Relaxed crystal structures

HgPtF6 (R-3), relaxed in PBE:
{"group": "R-3", "cell": {"a": 5.345, "c": 14.935}, "sites": [["Hg", "3a", 0, 0, 0], ["Pt", "3b", 0, 0, 0.5], ["F", "18f", 0.041, 0.3625, 0.2433]]}

LuIrF6 (R-3), relaxed in PBE:
{"group": "R-3", "cell": {"a": 5.636, "c": 14.429}, "sites": [["Lu", "3a", 0, 0, 0], ["Ir", "3b", 0, 0, 0.5], ["F", "18f", 0.0119, 0.4161, 0.2478]]}

TlBiF6 (R-3), relaxed in PBE:
{"group": "R-3", "cell": {"a": 8.02, "c": 8.196}, "sites": [["Tl", "3a", 0, 0, 0], ["Bi", "3b", 0, 0, 0.5], ["F", "18f", 0.231, 0.0764, 0.3518]]}
